Relaxed surfaces of Al6WO12 (P-1)

Miller indices refer to the conventional cell with roughly a = 6.9 Å, b = 5.9 Å, c = 10.0 Å, alpha = 90.0°, beta = 107.3°, gamma = 77.7°. A slab's termination, or an adsorbate's site, needn't be the most stable one. Unless it was free, the lattice is the bulk crystal's, which may come from another functional.

A (101) slab (36 Al, 72 O and 6 W atoms), relaxed in r2SCAN:
114
Lattice="5.832 0 0 1.4612 13.6649 0 0 0 29.7725" pbc="T T F"
O 1.457 4.064 7.37
O 4.372 4.057 7.38
Al 5.835 4.033 8.185
Al 2.91 4.05 8.185
O 2.911 11.599 8.271
O 5.828 11.597 8.272
O 5.831 0.146 8.939
O 2.914 0.101 9.001
O 2.916 2.517 9.25
O 5.827 2.505 9.246
W 1.453 11.832 9.241
Al 1.487 1.2 9.264
Al 4.341 1.203 9.278
O 2.95 5.418 9.468
O 5.797 5.414 9.465
Al 4.374 11.878 9.507
O 1.456 10.021 9.935
O 4.374 10.012 9.912
O 4.371 7.653 10.216
O 1.458 7.654 10.261
Al 2.912 8.908 10.325
Al 5.834 8.905 10.326
Al 1.462 5.813 10.692
W 4.381 5.803 10.659
O 2.905 12.284 10.692
O 5.853 12.309 10.702
O 1.451 1.4 11.119
O 4.379 1.415 11.123
O 4.372 3.901 11.098
O 1.454 3.962 11.063
Al 2.879 2.811 11.178
Al 5.862 2.8 11.164
O 2.961 6.074 11.936
O 5.784 6.073 11.939
Al 2.916 13.438 12.01
Al 5.839 13.489 12.024
O 5.822 9.06 12.149
O 2.922 9.074 12.152
O 1.468 13.395 12.967
O 4.371 13.388 12.957
O 2.883 2.789 13.057
O 5.858 2.787 13.055
Al 1.458 8.922 13.078
Al 4.37 8.954 13.1
Al 2.958 6.041 13.816
Al 5.796 6.049 13.836
O 1.461 4.932 13.924
O 4.376 4.864 13.986
O 1.451 7.379 13.956
O 4.38 7.387 13.964
W 1.448 3.012 14.232
O 1.419 10.272 14.233
O 4.41 10.291 14.243
Al 4.367 3.007 14.331
O 1.459 1.221 14.717
O 4.374 1.217 14.684
Al 0 0 14.886
Al 2.916 0 14.886
O 2.919 12.448 15.088
O 5.834 12.444 15.056
Al 2.926 10.658 15.442
O 2.883 3.374 15.529
O 5.874 3.393 15.54
W 5.846 10.653 15.541
O 2.913 6.278 15.808
O 5.842 6.286 15.816
O 5.832 8.733 15.849
O 2.918 8.8 15.787
Al 1.497 7.616 15.936
Al 4.336 7.623 15.956
Al 2.923 4.711 16.672
Al 5.835 4.743 16.694
O 1.436 10.877 16.718
O 4.41 10.876 16.715
O 2.922 0.277 16.816
O 5.825 0.27 16.806
O 1.471 4.605 17.624
O 4.371 4.591 17.62
Al 1.454 0.176 17.748
Al 4.377 0.227 17.763
O 1.509 7.592 17.834
O 4.332 7.59 17.837
Al 1.432 10.865 18.609
Al 4.414 10.854 18.594
O 2.915 12.25 18.649
O 5.84 9.703 18.709
O 2.921 9.763 18.675
O 5.842 12.265 18.654
O 1.44 1.356 19.07
O 4.388 1.381 19.08
W 2.913 7.862 19.114
Al 5.831 7.852 19.081
Al 1.46 4.76 19.447
Al 4.381 4.757 19.447
O 5.835 6.011 19.512
O 2.922 6.012 19.556
O 5.838 3.643 19.838
O 2.919 3.652 19.861
Al 2.919 1.787 20.266
O 4.343 8.247 20.304
O 1.496 8.251 20.308
W 5.84 1.833 20.532
O 4.377 11.147 20.523
O 1.466 11.16 20.527
Al 2.952 12.462 20.495
Al 5.806 12.465 20.508
O 1.463 13.519 20.833
O 4.38 13.564 20.772
O 1.465 2.068 21.501
O 4.382 2.066 21.501
Al 1.458 9.632 21.588
Al 4.383 9.615 21.587
O 2.921 9.607 22.392
O 5.837 9.601 22.402
